Relaxed structures from a DFT study of MoOCl4 adsorbed on Si-terminated tetragonal MoSi2(112) precovered with 19.4 Mo per nm²

They can include metastable forms and reference structures, such as a clean host or a free molecule. Learned potentials proposed many of the starting structures, and made any amorphous part.

A slab (Cl4Mo49OSi60), relaxed in rev-vdW-DF2 with the first 48 atoms held:
114
Lattice="12.8556 0 0 -3.222 9.6417 0 0 0 27.5" pbc="T T F"
Si 3.178 3.18 6
Si 9.606 3.18 6
Si -0.039 6.394 6
Si 6.389 6.394 6
Si 3.172 9.608 6
Si 9.6 9.608 6
Si 5.609 2.397 6.673
Si 12.036 2.397 6.673
Si 2.392 5.611 6.673
Si 8.82 5.611 6.673
Si -0.825 8.825 6.673
Si 5.603 8.825 6.673
Mo 1.581 1.583 7.321
Mo 8.009 1.583 7.321
Mo 4.793 4.797 7.321
Mo 11.22 4.797 7.321
Mo 1.576 8.011 7.321
Mo 8.004 8.011 7.321
Si 3.982 0.769 7.968
Si 10.41 0.769 7.968
Si 0.765 3.983 7.968
Si 7.193 3.983 7.968
Si 3.977 7.197 7.968
Si 10.404 7.197 7.968
Si 3.196 3.199 8.641
Si 9.624 3.199 8.641
Si -0.02 6.413 8.641
Si 6.407 6.413 8.641
Si 3.191 9.627 8.641
Si 9.619 9.627 8.641
Mo 5.597 2.385 9.289
Mo 12.024 2.385 9.289
Mo 2.38 5.599 9.289
Mo 8.808 5.599 9.289
Mo -0.836 8.813 9.289
Mo 5.591 8.813 9.289
Si 1.57 1.571 9.937
Si 7.997 1.571 9.937
Si 4.781 4.785 9.937
Si 11.209 4.785 9.937
Si 1.564 7.999 9.937
Si 7.992 7.999 9.937
Si 4 0.787 10.609
Si 10.428 0.787 10.609
Si 0.784 4.001 10.609
Si 7.212 4.001 10.609
Si 3.995 7.215 10.609
Si 10.423 7.215 10.609
Mo 3.184 3.185 11.281
Mo 9.613 3.186 11.269
Mo -0.025 6.402 11.283
Mo 6.387 6.401 11.257
Mo 3.183 9.605 11.285
Mo 9.608 9.63 11.269
Si 5.595 2.371 11.906
Si 12.021 2.391 11.933
Si 2.372 5.59 11.95
Si 8.798 5.603 11.905
Si -0.842 8.808 11.936
Si 5.572 8.804 11.921
Si 11.222 4.816 12.543
Si 8.006 8.027 12.501
Si 1.591 1.606 12.597
Si 8.016 1.569 12.584
Si 4.797 4.785 12.575
Si 1.594 8.031 12.612
Mo 4.004 0.791 13.205
Mo 10.43 0.796 13.211
Mo 7.231 3.999 13.175
Mo 10.4 7.237 13.199
Mo 0.782 4.015 13.255
Mo 3.983 7.193 13.262
Si -0.001 0.004 13.929
Si 9.567 3.181 13.942
Si 6.381 6.407 13.911
Si 3.182 3.209 14.003
Si -0.003 6.439 13.963
Si 3.19 9.593 14.051
Si 5.788 2.408 14.509
Si 8.779 5.67 14.577
Si -0.841 8.812 14.648
Si 5.588 8.816 14.564
Si -0.835 2.523 14.686
Si 2.432 5.629 14.737
Mo 7.998 8.094 15.035
Mo 11.149 4.95 15.079
Mo 8.074 1.502 15.247
Mo 1.508 1.656 15.245
Mo 4.98 4.731 15.165
Mo 1.564 8.123 15.245
Mo 3.979 1.18 15.867
Mo 10.517 0.784 15.987
Mo 7.518 3.924 16.012
Mo 0.784 4.194 16.146
Mo 4.231 7.049 16.084
Mo 10.269 7.29 16.112
Mo 10.159 3.189 16.605
Mo 7.151 6.287 16.582
Mo 0.056 0.024 16.722
Mo -0.172 6.593 16.684
Mo 3.148 4.177 16.867
Mo 3.153 9.551 17.004
Mo 5.736 2.376 17.102
Mo 5.812 8.72 17.098
Mo -0.6 9.165 17.241
Mo -0.35 2.294 17.374
Mo 9.483 5.411 17.463
Mo 2.182 6.517 17.477
Cl 4.175 3.131 18.918
O 3.049 0.07 18.998
Mo 4.86 0.552 19.006
Cl 4.816 9.633 18.993
Cl 2.16 7.722 19.569
Cl 5.811 1.195 21.006

A slab (Cl4Mo49OSi60), relaxed in rev-vdW-DF2 with the first 48 atoms held:
114
Lattice="12.8556 0 0 -3.222 9.6417 0 0 0 27.5" pbc="T T F"
Si 3.178 3.18 6
Si 9.606 3.18 6
Si -0.039 6.394 6
Si 6.389 6.394 6
Si 3.172 9.608 6
Si 9.6 9.608 6
Si 5.609 2.397 6.673
Si 12.036 2.397 6.673
Si 2.392 5.611 6.673
Si 8.82 5.611 6.673
Si -0.825 8.825 6.673
Si 5.603 8.825 6.673
Mo 1.581 1.583 7.321
Mo 8.009 1.583 7.321
Mo 4.793 4.797 7.321
Mo 11.22 4.797 7.321
Mo 1.576 8.011 7.321
Mo 8.004 8.011 7.321
Si 3.982 0.769 7.968
Si 10.41 0.769 7.968
Si 0.765 3.983 7.968
Si 7.193 3.983 7.968
Si 3.977 7.197 7.968
Si 10.404 7.197 7.968
Si 3.196 3.199 8.641
Si 9.624 3.199 8.641
Si -0.02 6.413 8.641
Si 6.407 6.413 8.641
Si 3.191 9.627 8.641
Si 9.619 9.627 8.641
Mo 5.597 2.385 9.289
Mo 12.024 2.385 9.289
Mo 2.38 5.599 9.289
Mo 8.808 5.599 9.289
Mo -0.836 8.813 9.289
Mo 5.591 8.813 9.289
Si 1.57 1.571 9.937
Si 7.997 1.571 9.937
Si 4.781 4.785 9.937
Si 11.209 4.785 9.937
Si 1.564 7.999 9.937
Si 7.992 7.999 9.937
Si 4 0.787 10.609
Si 10.428 0.787 10.609
Si 0.784 4.001 10.609
Si 7.212 4.001 10.609
Si 3.995 7.215 10.609
Si 10.423 7.215 10.609
Mo 3.186 3.192 11.288
Mo 9.614 3.18 11.273
Mo -0.043 6.393 11.264
Mo 6.409 6.406 11.271
Mo 3.185 9.619 11.289
Mo 9.613 9.626 11.269
Si 5.585 2.38 11.947
Si 12.031 2.39 11.915
Si 2.355 5.598 11.929
Si 8.816 5.575 11.931
Si -0.841 8.8 11.93
Si 5.586 8.81 11.93
Si 8.05 8.017 12.519
Si 1.599 1.594 12.588
Si 8.022 1.591 12.561
Si 4.781 4.825 12.553
Si 11.228 4.801 12.589
Si 1.558 8.012 12.565
Mo 3.999 0.781 13.218
Mo 10.453 0.776 13.233
Mo 3.955 7.219 13.153
Mo 10.43 7.205 13.213
Mo 0.784 4.01 13.255
Mo 7.197 3.991 13.256
Si 6.51 6.403 13.838
Si 0.019 0.016 13.916
Si 9.645 3.173 13.906
Si 3.172 9.638 13.948
Si 3.193 3.204 13.959
Si -0.09 6.376 13.993
Si 12.034 2.379 14.595
Si -0.87 8.879 14.634
Si 5.766 8.87 14.629
Si 5.684 2.407 14.71
Si 8.822 5.506 14.707
Si 2.399 5.681 14.665
Mo 8.144 1.608 15.145
Mo 4.845 5.011 15.094
Mo 8.192 8.017 15.065
Mo 1.594 1.648 15.222
Mo 11.223 4.732 15.226
Mo 1.461 8.024 15.153
Mo 3.906 7.665 15.848
Mo 4.103 0.903 16.025
Mo -2.377 7.167 16.049
Mo 0.909 4.027 16.055
Mo 10.562 0.663 16.163
Mo 7.098 4.045 16.157
Mo 6.277 6.948 16.433
Mo 9.438 3.327 16.631
Mo 3.752 3.419 16.582
Mo -2.985 9.616 16.636
Mo 0.168 6.452 16.748
Mo 11.93 2.535 17.079
Mo 6.169 1.799 17.236
Mo 8.51 5.937 17.239
Mo -0.512 8.856 17.236
Mo 2.666 6.034 17.34
Mo 4.892 9.626 17.299
Mo 2.391 8.836 17.641
O 6.801 6.535 18.293
Cl 4.076 4.517 18.749
Mo 4.943 7.176 18.755
Cl 5.676 9.325 19.522
Cl 2.545 7.39 19.584
Cl 5.437 6.435 20.966

A slab (Cl4Mo49OSi60), relaxed in rev-vdW-DF2 with the first 48 atoms held:
114
Lattice="12.8556 0 0 -3.222 9.6417 0 0 0 27.5" pbc="T T F"
Si 3.178 3.18 6
Si 9.606 3.18 6
Si -0.039 6.394 6
Si 6.389 6.394 6
Si 3.172 9.608 6
Si 9.6 9.608 6
Si 5.609 2.397 6.673
Si 12.036 2.397 6.673
Si 2.392 5.611 6.673
Si 8.82 5.611 6.673
Si -0.825 8.825 6.673
Si 5.603 8.825 6.673
Mo 1.581 1.583 7.321
Mo 8.009 1.583 7.321
Mo 4.793 4.797 7.321
Mo 11.22 4.797 7.321
Mo 1.576 8.011 7.321
Mo 8.004 8.011 7.321
Si 3.982 0.769 7.968
Si 10.41 0.769 7.968
Si 0.765 3.983 7.968
Si 7.193 3.983 7.968
Si 3.977 7.197 7.968
Si 10.404 7.197 7.968
Si 3.196 3.199 8.641
Si 9.624 3.199 8.641
Si -0.02 6.413 8.641
Si 6.407 6.413 8.641
Si 3.191 9.627 8.641
Si 9.619 9.627 8.641
Mo 5.597 2.385 9.289
Mo 12.024 2.385 9.289
Mo 2.38 5.599 9.289
Mo 8.808 5.599 9.289
Mo -0.836 8.813 9.289
Mo 5.591 8.813 9.289
Si 1.57 1.571 9.937
Si 7.997 1.571 9.937
Si 4.781 4.785 9.937
Si 11.209 4.785 9.937
Si 1.564 7.999 9.937
Si 7.992 7.999 9.937
Si 4 0.787 10.609
Si 10.428 0.787 10.609
Si 0.784 4.001 10.609
Si 7.212 4.001 10.609
Si 3.995 7.215 10.609
Si 10.423 7.215 10.609
Mo 3.183 3.18 11.271
Mo 9.616 3.19 11.284
Mo -0.018 6.407 11.278
Mo 6.385 6.394 11.263
Mo 3.186 9.623 11.263
Mo 9.611 9.623 11.289
Si 5.598 2.389 11.925
Si 12.015 2.389 11.944
Si 2.384 5.575 11.931
Si 8.781 5.589 11.936
Si -0.844 8.812 11.932
Si 5.592 8.803 11.914
Si 1.622 8.016 12.527
Si 1.586 1.594 12.575
Si 8.023 1.609 12.571
Si 4.802 4.789 12.584
Si 11.205 4.824 12.57
Si 7.996 8.008 12.563
Mo 4.025 0.779 13.231
Mo 10.43 0.795 13.226
Mo 4.006 7.204 13.21
Mo 10.382 7.217 13.152
Mo 0.767 3.998 13.264
Mo 7.208 4.003 13.255
Si 0.058 6.404 13.844
Si 6.46 0.023 13.876
Si 3.209 3.161 13.908
Si 9.626 3.23 13.993
Si 6.347 6.371 13.97
Si 9.606 9.64 13.955
Si -0.648 8.873 14.61
Si 5.579 8.864 14.559
Si 5.594 2.331 14.691
Si -0.751 2.427 14.723
Si 2.384 5.5 14.716
Si 8.803 5.648 14.666
Mo -1.609 5.018 15.132
Mo 1.803 8.051 15.082
Mo 1.698 1.595 15.165
Mo 8.032 1.627 15.187
Mo 4.795 4.723 15.199
Mo 7.906 8.015 15.156
Mo -2.482 7.686 15.852
Mo 10.5 0.865 15.96
Mo 4.119 7.156 15.995
Mo 7.297 3.986 16.106
Mo 4.028 0.7 16.202
Mo 0.638 4.042 16.169
Mo -0.1 6.979 16.427
Mo 6.454 0.204 16.578
Mo 2.997 3.363 16.645
Mo 10.013 3.478 16.684
Mo 6.649 6.398 16.704
Mo 5.657 8.883 17.102
Mo 5.315 2.75 17.211
Mo 2.122 5.92 17.231
Mo -0.432 1.791 17.271
Mo 9.15 5.971 17.301
Mo -1.587 9.616 17.401
Mo 8.814 8.852 17.604
O 0.418 6.549 18.282
Mo -1.476 7.127 18.664
Cl 11.099 3.076 18.836
Cl 8.977 7.279 19.477
Cl -1.015 9.248 19.702
Cl -1.174 5.912 20.67

A slab (Cl4Mo49OSi60), relaxed in rev-vdW-DF2 with the first 48 atoms held:
114
Lattice="12.8556 0 0 -3.222 9.6417 0 0 0 27.5" pbc="T T F"
Si 3.178 3.18 6
Si 9.606 3.18 6
Si -0.039 6.394 6
Si 6.389 6.394 6
Si 3.172 9.608 6
Si 9.6 9.608 6
Si 5.609 2.397 6.673
Si 12.036 2.397 6.673
Si 2.392 5.611 6.673
Si 8.82 5.611 6.673
Si -0.825 8.825 6.673
Si 5.603 8.825 6.673
Mo 1.581 1.583 7.321
Mo 8.009 1.583 7.321
Mo 4.793 4.797 7.321
Mo 11.22 4.797 7.321
Mo 1.576 8.011 7.321
Mo 8.004 8.011 7.321
Si 3.982 0.769 7.968
Si 10.41 0.769 7.968
Si 0.765 3.983 7.968
Si 7.193 3.983 7.968
Si 3.977 7.197 7.968
Si 10.404 7.197 7.968
Si 3.196 3.199 8.641
Si 9.624 3.199 8.641
Si -0.02 6.413 8.641
Si 6.407 6.413 8.641
Si 3.191 9.627 8.641
Si 9.619 9.627 8.641
Mo 5.597 2.385 9.289
Mo 12.024 2.385 9.289
Mo 2.38 5.599 9.289
Mo 8.808 5.599 9.289
Mo -0.836 8.813 9.289
Mo 5.591 8.813 9.289
Si 1.57 1.571 9.937
Si 7.997 1.571 9.937
Si 4.781 4.785 9.937
Si 11.209 4.785 9.937
Si 1.564 7.999 9.937
Si 7.992 7.999 9.937
Si 4 0.787 10.609
Si 10.428 0.787 10.609
Si 0.784 4.001 10.609
Si 7.212 4.001 10.609
Si 3.995 7.215 10.609
Si 10.423 7.215 10.609
Mo 3.183 3.188 11.268
Mo 9.614 3.184 11.28
Mo -0.037 6.397 11.284
Mo 6.399 6.408 11.29
Mo 3.172 9.622 11.274
Mo 9.618 9.608 11.294
Si 5.585 2.385 11.921
Si 12.026 2.377 11.897
Si 2.381 5.615 11.874
Si 8.799 5.592 11.926
Si -0.837 8.797 11.924
Si 5.598 8.822 11.914
Si 4.798 4.814 12.54
Si 1.601 1.567 12.587
Si 7.994 1.594 12.58
Si 11.228 4.786 12.591
Si 1.567 8.011 12.591
Si 8.011 8.02 12.612
Mo 4 0.787 13.239
Mo 10.431 0.775 13.199
Mo 0.791 4.01 13.17
Mo 7.199 4.008 13.238
Mo 10.422 7.193 13.216
Mo 4.001 7.26 13.181
Si 3.17 3.182 13.921
Si 9.612 3.193 13.907
Si -0.091 6.326 14.046
Si 6.412 6.423 14.01
Si 3.16 9.625 13.952
Si 9.635 9.595 13.993
Si 2.459 5.774 14.443
Si -0.594 2.403 14.518
Si 5.532 2.439 14.641
Si 8.85 5.565 14.615
Si -0.764 8.863 14.602
Si 5.671 8.948 14.646
Mo 4.733 4.902 15.101
Mo 7.939 1.697 15.178
Mo 1.561 7.985 15.226
Mo 8.065 8.042 15.241
Mo 1.678 1.547 15.267
Mo 11.234 4.592 15.274
Mo 10.476 1.362 15.925
Mo 1.28 4.105 15.85
Mo -2.306 7.158 15.911
Mo 4.088 7.305 15.988
Mo 4.183 0.762 16.112
Mo 7.046 4.102 16.056
Mo 6.775 0.013 16.646
Mo 12.732 0.156 16.728
Mo 4.002 3.13 16.727
Mo 0.044 6.452 16.689
Mo 6.387 6.705 16.855
Mo -0.442 2.916 17.137
Mo 8.973 5.559 17.14
Mo 2.547 5.796 17.145
Mo 9.403 3.215 17.154
Mo -0.929 8.933 17.179
Mo 6.06 9.043 17.32
Mo 6.288 2.275 17.515
Mo 11.303 1.157 18.792
O -0.565 2.774 19.035
Cl 7.421 6.033 18.977
Cl -2.71 9.435 19.128
Cl 9.265 2.585 19.439
Cl 6.558 9.057 19.652

A slab (Cl4Mo49OSi60), relaxed in rev-vdW-DF2 with the first 48 atoms held:
114
Lattice="12.8556 0 0 -3.222 9.6417 0 0 0 27.5" pbc="T T F"
Si 3.178 3.18 6
Si 9.606 3.18 6
Si -0.039 6.394 6
Si 6.389 6.394 6
Si 3.172 9.608 6
Si 9.6 9.608 6
Si 5.609 2.397 6.673
Si 12.036 2.397 6.673
Si 2.392 5.611 6.673
Si 8.82 5.611 6.673
Si -0.825 8.825 6.673
Si 5.603 8.825 6.673
Mo 1.581 1.583 7.321
Mo 8.009 1.583 7.321
Mo 4.793 4.797 7.321
Mo 11.22 4.797 7.321
Mo 1.576 8.011 7.321
Mo 8.004 8.011 7.321
Si 3.982 0.769 7.968
Si 10.41 0.769 7.968
Si 0.765 3.983 7.968
Si 7.193 3.983 7.968
Si 3.977 7.197 7.968
Si 10.404 7.197 7.968
Si 3.196 3.199 8.641
Si 9.624 3.199 8.641
Si -0.02 6.413 8.641
Si 6.407 6.413 8.641
Si 3.191 9.627 8.641
Si 9.619 9.627 8.641
Mo 5.597 2.385 9.289
Mo 12.024 2.385 9.289
Mo 2.38 5.599 9.289
Mo 8.808 5.599 9.289
Mo -0.836 8.813 9.289
Mo 5.591 8.813 9.289
Si 1.57 1.571 9.937
Si 7.997 1.571 9.937
Si 4.781 4.785 9.937
Si 11.209 4.785 9.937
Si 1.564 7.999 9.937
Si 7.992 7.999 9.937
Si 4 0.787 10.609
Si 10.428 0.787 10.609
Si 0.784 4.001 10.609
Si 7.212 4.001 10.609
Si 3.995 7.215 10.609
Si 10.423 7.215 10.609
Mo 3.195 3.18 11.271
Mo 9.605 3.191 11.283
Mo -0.039 6.406 11.291
Mo 6.402 6.405 11.276
Mo 3.173 9.612 11.28
Mo 9.613 9.616 11.294
Si 5.61 2.375 11.889
Si 12.013 2.382 11.907
Si 2.381 5.602 11.888
Si 8.82 5.605 11.909
Si -0.842 8.819 11.926
Si 5.585 8.814 11.917
Si 4.811 4.79 12.531
Si 1.569 1.596 12.608
Si 8.023 1.561 12.598
Si 11.208 4.801 12.596
Si 1.566 8.006 12.604
Si 8.003 8.046 12.589
Mo 0.789 4.008 13.149
Mo 4.008 0.789 13.215
Mo 10.425 0.793 13.203
Mo 7.245 3.998 13.198
Mo 3.989 7.21 13.197
Mo 10.419 7.24 13.221
Si 6.425 6.428 13.895
Si 3.188 3.175 13.961
Si 9.588 3.154 14.049
Si -0.073 6.389 14.003
Si 3.145 9.568 13.979
Si 12.826 0.013 14.057
Si 5.717 2.415 14.493
Si -0.77 2.531 14.518
Si 2.559 5.602 14.466
Si 8.84 5.689 14.58
Si 5.53 8.754 14.666
Si -0.743 8.947 14.65
Mo 4.961 4.795 15.079
Mo 7.986 1.51 15.24
Mo 11.133 4.799 15.24
Mo 7.967 8.046 15.218
Mo 1.521 1.699 15.27
Mo 1.569 7.91 15.257
Mo 4.002 1.144 15.937
Mo 7.401 4.021 15.941
Mo 0.889 4.376 15.877
Mo -2.412 7.377 15.923
Mo 10.564 0.91 15.965
Mo 3.942 7.082 16.146
Mo 3.198 3.996 16.675
Mo 6.386 6.631 16.655
Mo 3.247 9.583 16.703
Mo 0.088 0.085 16.899
Mo 9.726 3.265 16.913
Mo -0.068 6.575 16.862
Mo 5.746 2.503 17.046
Mo -0.452 2.852 17.122
Mo 8.948 5.865 17.21
Mo -0.48 9.04 17.21
Mo 5.64 9.078 17.335
Mo 2.213 6.199 17.621
Mo 10.865 1.174 18.421
Cl 7.305 6.672 18.89
O 9.42 0.097 19.025
Cl 9.723 4.438 19.04
Cl -1.946 9.537 19.053
Cl -0.365 2.715 19.525

A slab (Mo48Si60), relaxed in rev-vdW-DF2 with the first 48 atoms held:
108
Lattice="12.8556 0 0 -3.222 9.6417 0 0 0 27.5" pbc="T T F"
Si 3.178 3.18 6
Si 9.606 3.18 6
Si -0.039 6.394 6
Si 6.389 6.394 6
Si 3.172 9.608 6
Si 9.6 9.608 6
Si 5.609 2.397 6.673
Si 12.036 2.397 6.673
Si 2.392 5.611 6.673
Si 8.82 5.611 6.673
Si -0.825 8.825 6.673
Si 5.603 8.825 6.673
Mo 1.581 1.583 7.321
Mo 8.009 1.583 7.321
Mo 4.793 4.797 7.321
Mo 11.22 4.797 7.321
Mo 1.576 8.011 7.321
Mo 8.004 8.011 7.321
Si 3.982 0.769 7.968
Si 10.41 0.769 7.968
Si 0.765 3.983 7.968
Si 7.193 3.983 7.968
Si 3.977 7.197 7.968
Si 10.404 7.197 7.968
Si 3.196 3.199 8.641
Si 9.624 3.199 8.641
Si -0.02 6.413 8.641
Si 6.407 6.413 8.641
Si 3.191 9.627 8.641
Si 9.619 9.627 8.641
Mo 5.597 2.385 9.289
Mo 12.024 2.385 9.289
Mo 2.38 5.599 9.289
Mo 8.808 5.599 9.289
Mo -0.836 8.813 9.289
Mo 5.591 8.813 9.289
Si 1.57 1.571 9.937
Si 7.997 1.571 9.937
Si 4.781 4.785 9.937
Si 11.209 4.785 9.937
Si 1.564 7.999 9.937
Si 7.992 7.999 9.937
Si 4 0.787 10.609
Si 10.428 0.787 10.609
Si 0.784 4.001 10.609
Si 7.212 4.001 10.609
Si 3.995 7.215 10.609
Si 10.423 7.215 10.609
Mo 3.179 3.189 11.258
Mo 9.613 3.19 11.261
Mo -0.034 6.4 11.268
Mo 6.401 6.404 11.274
Mo 3.182 9.622 11.274
Mo 9.615 9.611 11.27
Si 5.575 2.389 11.929
Si 12.031 2.384 11.911
Si 2.371 5.595 11.901
Si 8.807 5.578 11.943
Si -0.845 8.793 11.928
Si 5.591 8.816 11.915
Si 8.012 1.609 12.543
Si 1.587 8.023 12.549
Si 8.031 8.003 12.544
Si 1.594 1.583 12.598
Si 4.767 4.808 12.553
Si 11.249 4.789 12.575
Mo 3.996 0.801 13.238
Mo 10.452 0.79 13.202
Mo 0.783 3.992 13.214
Mo 7.184 4.007 13.233
Mo 3.992 7.249 13.231
Mo 10.424 7.188 13.244
Si 6.39 0.016 13.925
Si 9.668 3.185 13.901
Si 6.434 6.366 13.877
Si -3.207 9.602 13.915
Si 3.155 3.153 13.984
Si -0.058 6.392 14.006
Si 2.339 5.751 14.469
Si 5.712 8.903 14.486
Si 12.082 2.304 14.613
Si -0.827 8.764 14.572
Si 5.601 2.454 14.668
Si 8.86 5.481 14.768
Mo 8.059 1.726 15.087
Mo 4.681 4.885 15.113
Mo 8.147 7.98 15.097
Mo 1.548 8.06 15.107
Mo -1.511 4.686 15.181
Mo 1.637 1.484 15.267
Mo 1.281 3.974 16.014
Mo 4.178 0.796 16.076
Mo 6.968 4.276 16.136
Mo 10.37 0.71 16.173
Mo 10.456 7.016 16.18
Mo 5.751 7.075 16.252
Mo 3.976 9.105 16.406
Mo 12.793 0.085 16.616
Mo 9.28 3.421 16.744
Mo 0.334 6.205 16.735
Mo 3.946 3.149 16.752
Mo 2.869 6.406 16.875
Mo 11.822 2.866 16.991
Mo -0.791 8.642 17.057
Mo 6.391 2.059 17.228
Mo 7.993 6.362 17.163
Mo 1.951 8.538 17.745
Mo 8.584 1.093 17.88
